Relaxed structures: BeOsSi

In BeOsSi, every Si atom was replaced by Ge, Sn or Pb. Each began in the structure of BeOsSi, and the atoms and the lattice relaxed within its symmetry.

BeOsSi (I4mm), relaxed in N12 (VASP):
{"group": "I4mm", "cell": {"a": 2.983, "c": 7.551}, "sites": [["Be", "2a", 0, 0, 0.6632], ["Os", "2a", 0, 0, 0.9991], ["Si", "2a", 0, 0, 0.3301]]}

BeOsSi (I4mm), relaxed in LDA (GPAW):
{"group": "I4mm", "cell": {"a": 2.963, "c": 7.55}, "sites": [["Be", "2a", 0, 0, 0.6637], ["Os", "2a", 0, 0, 0.0004], ["Si", "2a", 0, 0, 0.3283]]}

BeOsSi (I4mm), relaxed in LAK (VASP):
{"group": "I4mm", "cell": {"a": 3.0, "c": 7.59}, "sites": [["Be", "2a", 0, 0, 0.6637], ["Os", "2a", 0, 0, 0.9997], ["Si", "2a", 0, 0, 0.329]]}

BeOsGe (I4mm), relaxed in N12 (VASP):
{"group": "I4mm", "cell": {"a": 3.036, "c": 7.768}, "sites": [["Be", "2a", 0, 0, 0.6577], ["Ge", "2a", 0, 0, 0.3297], ["Os", "2a", 0, 0, 0.005]]}

BeOsGe (I4mm), relaxed in LDA (GPAW):
{"group": "I4mm", "cell": {"a": 3.017, "c": 7.769}, "sites": [["Be", "2a", 0, 0, 0.6584], ["Ge", "2a", 0, 0, 0.3281], ["Os", "2a", 0, 0, 0.0058]]}

BeOsGe (I4mm), relaxed in LAK (VASP):
{"group": "I4mm", "cell": {"a": 3.07, "c": 7.834}, "sites": [["Be", "2a", 0, 0, 0.6582], ["Ge", "2a", 0, 0, 0.3288], ["Os", "2a", 0, 0, 0.0055]]}

BeOsGe (I4mm), relaxed in HSE06 (VASP):
{"group": "I4mm", "cell": {"a": 3.039, "c": 7.822}, "sites": [["Be", "2a", 0, 0, 0.6577], ["Ge", "2a", 0, 0, 0.3288], ["Os", "2a", 0, 0, 0.0059]]}

BeOsSn (I4mm), relaxed in N12 (VASP):
{"group": "I4mm", "cell": {"a": 3.121, "c": 8.727}, "sites": [["Be", "2a", 0, 0, 0.6338], ["Os", "2a", 0, 0, 0.0258], ["Sn", "2a", 0, 0, 0.3328]]}

BeOsSn (I4mm), relaxed in LDA (GPAW):
{"group": "I4mm", "cell": {"a": 3.102, "c": 8.662}, "sites": [["Be", "2a", 0, 0, 0.6341], ["Os", "2a", 0, 0, 0.0259], ["Sn", "2a", 0, 0, 0.3325]]}

BeOsSn (I4mm), relaxed in LAK (VASP):
{"group": "I4mm", "cell": {"a": 3.166, "c": 8.803}, "sites": [["Be", "2a", 0, 0, 0.6329], ["Os", "2a", 0, 0, 0.0264], ["Sn", "2a", 0, 0, 0.3331]]}

BeOsSn (I4mm), relaxed in HSE06 (VASP):
{"group": "I4mm", "cell": {"a": 3.126, "c": 8.754}, "sites": [["Be", "2a", 0, 0, 0.6327], ["Os", "2a", 0, 0, 0.0266], ["Sn", "2a", 0, 0, 0.3331]]}

BeOsPb (I4mm), relaxed in N12 (VASP):
{"group": "I4mm", "cell": {"a": 3.155, "c": 9.385}, "sites": [["Be", "2a", 0, 0, 0.6197], ["Os", "2a", 0, 0, 0.0387], ["Pb", "2a", 0, 0, 0.334]]}

BeOsPb (I4mm), relaxed in LDA (GPAW):
{"group": "I4mm", "cell": {"a": 3.134, "c": 9.292}, "sites": [["Be", "2a", 0, 0, 0.617], ["Os", "2a", 0, 0, 0.0394], ["Pb", "2a", 0, 0, 0.336]]}

BeOsPb (I4mm), relaxed in LAK (VASP):
{"group": "I4mm", "cell": {"a": 3.212, "c": 9.814}, "sites": [["Be", "2a", 0, 0, 0.6069], ["Os", "2a", 0, 0, 0.0455], ["Pb", "2a", 0, 0, 0.3399]]}

BeOsPb (I4mm), relaxed in HSE06 (VASP):
{"group": "I4mm", "cell": {"a": 3.161, "c": 9.403}, "sites": [["Be", "2a", 0, 0, 0.6152], ["Os", "2a", 0, 0, 0.0405], ["Pb", "2a", 0, 0, 0.3367]]}

BeOsGe (I4mm), held on the lattice of BeOsSi, relaxed in N12 (VASP):
{"group": "I4mm", "cell": {"a": 2.984, "c": 7.551}, "sites": [["Be", "2a", 0, 0, 0.66], ["Ge", "2a", 0, 0, 0.3283], ["Os", "2a", 0, 0, 0.0041]]}

BeOsGe (I4mm), held on the lattice of BeOsSi, relaxed in LDA (GPAW):
{"group": "I4mm", "cell": {"a": 2.963, "c": 7.549}, "sites": [["Be", "2a", 0, 0, 0.6608], ["Ge", "2a", 0, 0, 0.3267], ["Os", "2a", 0, 0, 0.0049]]}

BeOsGe (I4mm), held on the lattice of BeOsSi, relaxed in LAK (VASP):
{"group": "I4mm", "cell": {"a": 3.0, "c": 7.59}, "sites": [["Be", "2a", 0, 0, 0.6607], ["Ge", "2a", 0, 0, 0.3271], ["Os", "2a", 0, 0, 0.0047]]}

BeOsGe (I4mm), held on the lattice of BeOsSi, relaxed in HSE06 (VASP):
{"group": "I4mm", "cell": {"a": 2.979, "c": 7.58}, "sites": [["Be", "2a", 0, 0, 0.6603], ["Ge", "2a", 0, 0, 0.3272], ["Os", "2a", 0, 0, 0.0049]]}
